Relaxed structures: amorphous Hf40Ta35Si25 oxide

A learned potential made each cell by melting and quenching, and DFT then relaxed it at 0 K.

A cell of the glass, with its volume free (Hf13O67Si8Ta10), relaxed in r2SCAN+rVV10:
98
Lattice="10.8865 0 0 0 10.8865 0 0 0 10.8865" pbc="T T T"
O 5.253 2.296 0.162
Ta 9.491 4.647 0.166
Ta 7.914 7.719 0.216
O 0.821 9.947 0.239
O 0.335 3.352 0.517
Hf 0.303 7.881 0.565
O 2.139 1.355 0.703
O 7.855 9.491 0.826
O 6.158 7.325 0.895
O 7.269 1.067 0.999
O 4.824 4.999 0.973
Si 6.577 10.495 0.966
Ta 4.029 3.336 1.104
O 7.737 3.89 1.304
Si 1.186 0.197 1.407
O 9.182 7.145 1.557
O 1.864 7.497 1.747
O 9.953 4.701 2.032
O 10.884 1.055 2.072
O 2.376 3.69 2.086
Ta 5.272 6.354 2.304
O 5.846 10.093 2.364
Hf 0.376 2.997 2.559
O 10.692 8.837 2.605
O 2.089 10.433 2.624
O 4.575 2.662 2.973
Ta 8.275 4.454 3.094
O 6.795 5.768 3.104
O 3.919 5.381 3.351
Hf 1.712 8.521 3.411
O 7.955 8.94 3.417
O 4.712 7.724 3.489
O 9.498 3.05 3.73
Ta 9.481 7.836 3.727
Si 6.769 10.04 3.72
O 0.981 4.564 3.797
O 1.868 2.178 3.932
O 7.028 0.712 4.013
Ta 2.886 4.007 4.049
O 9.197 5.917 4.198
O 7.198 3.485 4.412
O 0.497 7.275 4.469
Hf 5.682 2.085 4.622
O 3.242 9.313 4.649
Hf 2.477 0.47 4.699
Si 4.631 8.518 4.911
O 5.968 9.398 4.983
O 0.917 10.041 4.981
O 4.364 0.742 5.423
O 9.672 0.838 5.352
O 4.223 3.453 5.435
Hf 0.307 5.46 5.482
O 9.366 8.609 5.483
Hf 8.781 2.669 5.662
O 2.327 5.046 5.708
O 10.595 3.585 6.093
Ta 10.338 10.188 6.153
O 4.502 7.649 6.265
O 2.176 1.442 6.503
O 7.052 1.649 6.488
O 8.058 4.168 6.935
Hf 3.652 4.322 7.236
O 0.002 6.194 7.34
O 5.431 5.262 7.37
O 8.44 10.335 7.442
Hf 0.546 2.275 7.492
O 7.881 6.813 7.53
O 2.534 8.863 7.481
O 0.371 0.2 7.589
Hf 3.979 0.837 7.589
O 9.303 1.931 7.617
Si 7.939 0.998 7.715
Si 3.696 7.774 7.687
O 10.678 8.842 7.692
O 5.504 10.437 8
O 4.299 2.659 8.068
O 1.665 4.048 8.09
Ta 7.119 5.166 8.102
O 3.084 6.289 8.058
Hf 8.795 8.414 8.12
Hf 1.196 5.942 8.794
Hf 1.359 9.743 8.882
O 2.865 0.106 9.006
O 4.613 8.174 8.97
O 7.31 1.212 9.187
Si 5.645 9.409 9.229
O 0.779 1.884 9.391
O 7.098 8.616 9.357
O 6.552 3.963 9.505
O 1.409 7.827 9.735
O 9.535 8.206 10.017
O 9.005 3.151 10.098
O 8.2 5.857 10.157
O 2.828 3.499 10.455
O 0.051 5.829 10.507
Si 1.526 2.543 10.612
Ta 7.147 2.503 10.576
O 5.513 10.17 10.664

A cell of the glass, with its volume free (Hf12O70Si8Ta12), relaxed in r2SCAN+rVV10:
102
Lattice="11.0704 0 0 0 11.0704 0 0 0 11.0704" pbc="T T T"
O 9.576 2.386 0.068
O 0.144 8.559 0.194
O 3.696 1.534 0.398
O 6.063 6.817 0.402
Ta 3.064 3.264 0.811
Ta 2.067 8.246 0.791
O 7.302 1.277 0.884
O 1.222 6.435 0.989
O 3.872 7.826 0.952
Ta 10.347 6.774 1.102
O 5.09 3.617 1.32
Ta 5.846 8.511 1.339
O 1.279 2.14 1.494
O 5.209 10.531 1.454
O 7.43 9.426 1.803
O 9.963 5.42 2.317
O 9.845 8.093 2.292
Ta 7.066 0.238 2.356
O 7.777 4.164 2.356
O 2.656 3.869 2.528
O 1.759 8.818 2.529
O 5.188 8.196 3.043
O 5.981 1.694 3.077
Ta 6.034 3.719 3.078
O 8.683 0.741 3.218
O 5.262 5.405 3.249
Hf 1.272 2.347 3.614
O 10.396 3.119 3.695
Ta 9.112 4.399 3.79
O 2.774 6.86 3.896
Hf 3.43 5.055 4.036
O 0.238 0.553 4.141
Si 1.935 8.219 4.07
O 5.937 10.492 4.133
O 2.828 1.182 4.226
O 7.57 7.709 4.165
Hf 9.609 8.066 4.229
O 4.648 3.222 4.418
Si 9.693 0.392 4.477
O 0.463 7.792 4.566
O 7.381 3.751 4.657
Ta 6.055 8.516 4.742
O 9.329 9.914 4.719
Hf 4.853 1.147 4.76
O 1.792 3.959 4.809
O 9.518 6.01 4.885
O 2.661 9.36 4.928
O 9.336 1.298 5.767
O 5.353 7.068 5.795
Hf 1.817 10.997 5.786
O 3.602 5.08 6.041
O 6.218 1.824 6.162
O 1.007 2.007 6.188
O 9.238 3.921 6.161
O 4.017 0.201 6.349
O 6.955 9.294 6.255
O 0.394 9.748 6.386
Ta 7.291 3.239 6.592
Hf 2.2 3.73 6.812
O 9.411 8.148 6.796
Hf 10.126 5.759 6.855
Hf 10.329 2.384 7.131
O 6.209 4.659 7.055
Ta 4.706 6.009 7.278
Si 8.152 9.147 7.264
O 0.499 7.079 7.414
Si 11.015 8.607 7.373
O 0.329 4.295 7.473
O 3.438 2.426 7.633
O 2.07 0.12 7.802
Si 3.519 0.81 7.796
O 8.799 10.538 7.855
O 4.202 7.675 8.005
O 8.328 2.591 8.146
O 2.835 5.172 8.279
O 8.885 5.82 8.361
O 7.512 8.75 8.75
O 11.061 1.96 8.94
O 10.961 9.199 8.861
O 4.419 0.356 9.054
O 5.387 5.798 9.166
Si 8.024 10.227 9.313
O 7.061 0.372 9.606
O 5.936 3.022 9.922
Hf 1.715 5.445 9.881
Si 9.059 5.589 9.947
O 2.417 7.335 9.997
Hf 4.462 7.443 9.951
Hf 7.691 2.214 10.14
O 10.675 5.367 10.274
Si 10.669 9.766 10.327
O 7.946 4.5 10.448
O 1.628 3.432 10.496
O 5.35 9.184 10.471
O 9.087 10.027 10.516
O 0.325 0.049 10.819
Ta 0.22 1.94 10.801
Hf 5.884 4.75 10.825
O 3.541 4.942 10.938
O 8.872 6.877 10.949
Ta 4.27 10.889 10.851
O 2.698 9.941 10.984

A cell of the glass, with its volume free (Hf13O67Si8Ta10), relaxed in r2SCAN+rVV10:
98
Lattice="10.6331 0 0 0 10.6331 0 0 0 10.6331" pbc="T T T"
O 0.588 1.722 0.109
O 6.057 1.753 0.096
Hf 9.366 7.842 0.171
O 7.576 6.905 0.504
Hf 6.235 8.567 0.646
Hf 7.795 2.876 0.806
O 4.034 8.878 0.76
O 10.446 9.44 0.817
O 0.338 4.204 0.94
O 6.289 4.483 1.195
Hf 4.08 4.924 1.311
O 8.897 1.225 1.41
Si 0.847 2.732 1.359
O 2.491 2.834 1.448
Si 5.717 1.016 1.53
O 6.357 10.226 1.639
Ta 0.86 5.861 1.773
O 1.811 7.704 1.8
O 4.943 6.618 1.903
O 4.18 0.944 1.989
Si 2.965 8.839 1.991
O 9.859 7.366 2.25
O 1.935 10.045 2.424
O 6.591 1.975 2.515
O 2.508 5.323 2.473
Si 3.45 2.238 2.62
O 4.532 3.455 2.693
Ta 0.279 9.075 2.718
O 0.272 2.381 2.821
O 8.371 3.444 2.778
O 6.571 8.168 2.943
O 3.862 8.612 3.305
Hf 8.495 1.277 3.436
O 0.01 5.222 3.381
O 9.848 10.36 3.382
Hf 6.537 4.025 3.456
Ta 4.981 7.18 3.802
O 2.698 1.968 3.976
O 7.425 5.765 3.985
O 4.794 5.316 4.346
O 0.669 7.889 4.325
Si 7.111 8.953 4.317
O 7.236 10.542 4.296
Hf 9.241 6.381 4.43
Hf 0.294 3.346 4.599
O 8.521 8.32 4.794
O 9.32 2.032 5.085
O 6.475 2.906 5.091
O 3.151 7.009 5.151
O 5.893 8.184 5.241
O 4.609 0.956 5.42
O 1.863 4.426 5.367
O 2.337 9.56 5.394
Si 1.856 8.002 5.467
Ta 2.686 0.755 5.56
O 0.982 1.625 5.639
O 9.575 4.629 5.561
Ta 3.537 5.07 5.933
Si 5.412 2.203 6.092
O 10.085 10.011 6.236
O 4.255 3.364 6.338
O 9.161 6.773 6.509
O 4.96 5.961 6.893
O 1.197 7.583 6.87
Hf 9.872 1.339 6.989
Ta 9.137 8.675 7.065
O 7.298 8.757 7.338
O 2.774 0.992 7.411
O 8.641 3.023 7.442
Ta 8.917 4.837 7.42
O 6.005 1.69 7.508
Hf 5.696 7.616 7.536
O 4.169 8.865 7.663
O 0.584 2.637 7.84
O 2.691 5.4 7.907
O 8.578 0.037 8.132
O 7.303 5.804 8.202
O 10.428 5.163 8.366
O 0.324 0.291 8.716
Hf 1.077 6.724 8.69
O 9.911 8.053 8.778
Ta 1.732 1.649 8.911
Hf 6.817 0.688 8.951
Si 3.295 4.661 9.232
O 2.926 3.112 9.303
Ta 3.647 9.32 9.44
O 2.253 8.1 9.509
O 5.616 7.303 9.596
O 5.592 9.875 9.675
O 8.327 1.806 9.755
O 4.871 4.729 9.757
O 2.856 0.266 9.866
O 8.169 4.384 10.094
Ta 6.694 5.537 10.058
Hf 9.614 0.333 10.265
O 2.639 5.453 10.497
O 8.052 9.419 10.46
O 0.229 6.549 10.62

A cell of the glass, with its volume free (Hf12O68Si7Ta12), relaxed in r2SCAN+rVV10:
99
Lattice="10.7827 0 0 0 10.7827 0 0 0 10.7827" pbc="T T T"
Ta 10.701 2.479 0.058
O 3.501 6.437 0.137
O 6.708 0.019 0.198
O 3.72 2.37 0.209
O 1.226 3.813 0.193
Hf 5.565 6.492 0.217
O 1.158 1.095 0.279
O 9.227 1.273 0.57
O 6.489 2.399 0.718
O 6.65 5.036 1.499
O 2.501 9.633 1.52
O 3.832 4.485 1.74
O 4.793 0.304 1.789
O 5.605 7.553 1.794
O 8.538 10.018 1.804
O 10.363 8.119 1.925
O 10.207 3.092 1.955
Hf 1.477 7.744 1.955
Hf 6.951 0.475 2.345
O 1.437 5.744 2.37
Si 3.585 10.268 2.621
Si 9.136 8.817 2.749
O 8.954 5.428 2.778
Si 7.407 5.073 2.951
O 7.9 7.849 3.094
Si 9.92 2.026 3.162
O 0.368 1.063 3.36
Ta 3.161 4.609 3.434
Hf 10.716 4.8 3.369
O 4.272 9.04 3.409
O 8.473 1.337 3.467
O 7.244 3.57 3.51
O 2.998 0.582 3.635
Ta 5.983 8.11 3.573
O 6.613 9.877 3.6
O 1.612 3.478 3.725
O 1.675 8.252 3.808
O 3.509 6.398 3.873
O 6.592 5.945 4.073
O 9.771 9.488 4.085
O 4.251 3.234 4.212
O 6.184 1.411 4.35
O 9.767 3.132 4.406
Hf 1.702 1.58 4.749
O 0.384 5.838 4.966
Si 4.929 2.099 5.126
Ta 7.788 2.596 5.073
Ta 2.17 7.103 5.27
O 5.855 7.672 5.475
Si 10.442 9.605 5.527
O 8.871 6.93 5.566
O 0.647 0.144 5.826
O 2.884 5.046 5.777
O 7.912 4.311 5.943
O 3.752 1.367 5.997
Ta 7.185 6.227 6.033
O 0.436 8.237 5.993
O 3.434 8.05 6.13
O 5.917 2.821 6.248
O 1.475 2.821 6.435
O 8.884 2.012 6.635
O 9.385 9.888 6.715
Ta 10.276 6.595 6.861
O 1.462 6.475 7.106
O 5.634 5.621 7.227
Ta 1.887 4.463 7.257
O 7.174 7.814 7.362
O 4.988 9.933 7.449
O 10.665 4.691 7.459
Hf 5.009 8 7.468
O 8.449 5.69 7.767
Hf 10.322 0.421 7.864
Hf 3.718 0.486 7.875
Hf 9.04 3.564 7.956
Hf 5.302 3.796 7.983
O 1.746 0.095 8.326
O 3.313 3.62 8.357
O 9.855 7.603 8.388
O 7.138 3.431 8.744
O 3.374 7.865 8.679
O 8.413 0.501 8.781
O 5.103 1.695 8.795
O 10.507 2.309 8.839
Ta 7.983 7.295 9.016
O 2.045 5.518 9.214
O 5.925 7.655 9.438
Si 2.519 7.01 9.69
O 10.488 10.164 9.689
O 3.739 10.593 9.949
O 5.274 4.541 10.017
O 7.525 5.89 10.232
O 9.067 3.76 10.259
O 8.343 8.587 10.311
Hf 1.696 10.147 10.269
Ta 8.605 10.49 10.423
O 1.5 8.006 10.512
Hf 3.111 4.246 10.626
Ta 4.991 1.081 10.678
Ta 7.221 3.917 10.664

A cell of the glass, with its volume free (Hf13O67Si8Ta10), relaxed in r2SCAN+rVV10:
98
Lattice="10.9907 0 0 0 10.9907 0 0 0 10.9907" pbc="T T T"
O 9.89 8.604 0.121
O 1.996 10.18 0.182
Hf 4.315 3.691 0.336
Hf 4.084 10.396 0.254
O 7.422 1.97 0.425
O 2.326 4.168 0.4
Si 6.173 1.015 0.517
Hf 9.432 6.572 0.539
O 4.712 1.715 0.764
Ta 8.912 3.026 1.033
Ta 0.155 10.046 0.964
O 8.47 4.756 1.054
O 4.705 5.494 1.186
O 10.811 3.349 1.389
O 6.117 10.739 1.507
O 10.185 0.374 1.824
O 0.538 8.518 1.973
O 0.002 5.901 2.134
O 2.462 6.806 2.312
O 8.728 7.289 2.296
O 3.894 9.809 2.264
O 3.985 3.516 2.581
Si 0.927 7.132 2.646
O 1.492 10.869 2.608
Ta 3.717 5.44 2.768
O 1.542 2.416 2.926
O 8.591 2.652 2.855
Hf 0.495 4.113 3.167
O 5.99 8.077 3.151
Si 2.864 10.44 3.355
Hf 5.845 10.075 3.47
Hf 0.173 1.007 3.761
Ta 7.707 7.601 3.78
O 7.771 9.657 3.799
O 3.764 0.712 3.932
O 2.214 4.633 3.999
O 6.646 1.152 4.06
Si 8.121 1.925 4.191
O 0.651 7.363 4.215
Hf 3.071 2.614 4.324
O 4.588 5.923 4.303
O 7.361 5.716 4.415
O 2.395 9.362 4.477
O 9.257 0.842 4.566
O 10.656 3.129 4.614
O 10.847 9.976 4.631
Si 0.94 8.793 4.933
O 1.461 1.459 5.228
O 5.044 3.446 5.241
O 4.992 9.545 5.254
O 7.807 2.93 5.425
O 8.676 8.001 5.382
Ta 5.955 5.311 5.54
Hf 8.931 9.975 5.591
Hf 6.184 1.917 5.982
O 5.79 7.157 6.143
Si 4.825 8.443 6.402
O 7.241 10.958 6.364
O 2.771 3.103 6.549
O 0.873 8.401 6.47
Hf 0.557 2.965 6.56
O 10.798 4.887 6.677
O 3.378 7.845 6.839
O 4.737 1.049 7.214
O 10.027 1.942 7.198
O 6.398 4.826 7.308
O 9.722 9.811 7.381
Si 1.944 7.97 7.578
O 5.298 9.188 7.842
O 1.55 1.205 7.852
O 6.889 2.069 7.936
Ta 3.349 2.017 8.033
O 1.462 6.592 8.278
Hf 6.604 10.979 8.283
Ta 10.748 5.685 8.379
Hf 8.78 2.301 8.58
O 9.802 7.296 8.57
O 1.888 9.231 8.607
O 0.794 3.76 8.671
O 8.7 4.456 8.655
O 5.704 6.758 8.944
O 8.39 0.317 9.107
Ta 6.986 5.286 9.16
Si 5.744 8.316 9.226
Hf 9.265 9.25 9.171
O 3.817 3.186 9.349
O 7.224 9.04 9.25
Ta 1.512 10.958 9.312
O 3.384 0.431 9.471
O 10.744 10.57 10.029
O 5.782 0.263 10.117
O 9.78 2.627 10.315
O 6.102 4.134 10.268
O 7.913 6.533 10.292
O 1.303 1.688 10.444
O 10.749 5.363 10.379
O 4.747 8.774 10.413
Ta 0.78 3.451 10.579

A cell of the glass, with its volume free (Hf12O70Si8Ta12), relaxed in r2SCAN+rVV10:
102
Lattice="11.3667 0 0 0 11.3667 0 0 0 11.3667" pbc="T T T"
O 4.043 7.412 0.085
O 9.421 2.396 0.177
Si 10.726 1.515 0.475
O 5.386 10.705 0.679
Hf 8.491 7.76 0.849
Hf 1.351 9.662 1.041
O 1.878 0.228 1.067
O 5.203 3.497 1.173
O 6.247 7.748 1.218
O 0.408 2.449 1.264
O 2.491 4.042 1.319
O 10.463 0.18 1.353
O 8.838 9.494 1.711
O 3.339 9.284 1.799
O 4.014 1.142 1.945
Ta 2.141 2.051 1.936
O 4.436 5.921 2.225
Ta 4.538 7.844 2.24
O 9.488 6.906 2.322
Si 9.322 10.886 2.321
O 1.353 6.111 2.354
O 0.385 8.611 2.42
O 8.108 0.57 2.507
Hf 4.828 10.855 2.944
Hf 5.171 2.782 3.056
Hf 2.889 5.111 3.134
Ta 11.211 6.87 3.127
O 5.5 9.012 3.347
O 3.177 3.081 3.352
O 1.549 1.226 3.513
O 7.014 3.339 3.709
O 10.722 5.002 3.716
O 9.985 10.792 3.829
O 5.837 0.997 3.858
O 3.323 7.413 3.91
Hf 7.937 1.621 4.168
O 9.739 2.462 4.227
O 3.323 10.837 4.199
O 4.911 4.302 4.555
Si 10.594 3.744 4.689
Si 2.236 0.509 4.821
O 0.386 7.349 4.932
O 2.183 5.247 5.057
O 0.679 3.176 5.2
O 0.896 11.215 5.496
O 7.772 5.517 5.581
Ta 2.494 7.088 5.556
Ta 6.431 4.215 5.667
Ta 10.384 11.097 5.679
O 8.345 0.301 5.765
O 3 1.397 5.942
O 7.534 2.712 6.11
O 10.106 4.378 6.157
O 10.207 9.46 6.406
O 3.922 6.655 6.633
Ta 1.263 4.158 6.744
Si 8.961 5.389 6.737
O 1.843 8.523 6.692
O 9.542 6.841 6.983
Hf 11.207 7.806 6.954
O 1.025 5.991 7.177
O 10.288 0.908 7.256
O 5.905 1.417 7.405
O 2.99 3.952 7.444
O 5.728 4.658 7.368
Ta 7.745 1.127 7.471
O 3.7 10.462 7.551
Hf 3.944 0.987 7.679
O 0.454 3.028 8.007
O 8.355 4.845 8.117
Hf 3.943 5.521 8.29
O 0.82 10.677 8.274
Hf 2.369 9.436 8.515
Ta 0.457 1.132 8.584
O 7.421 10.965 8.554
O 2.334 1.366 8.794
O 8.479 2.075 8.95
O 0.279 8.125 8.896
O 2.948 7.437 9.036
O 5.513 6.564 9.145
Hf 6.886 4.966 9.401
O 5.245 9.248 9.629
O 4.891 0.482 9.694
O 4.909 4.119 9.707
Ta 6.479 10.732 10.24
O 2.846 5.36 10.332
O 11.267 1.119 10.352
Si 11.262 8.13 10.457
O 2.633 9.958 10.523
Si 8.154 2.237 10.564
Si 2.722 6.97 10.571
Ta 5.88 7.773 10.597
O 7.311 3.575 10.697
O 7.4 6.46 10.719
O 7.428 9.085 10.757
O 9.964 7.351 10.921
O 7.424 0.85 10.978
O 11.287 9.614 11.053
O 3.108 2.148 11.165
O 1.345 7.553 11.22
Hf 3.691 0.133 11.28
Ta 3.863 3.826 11.303
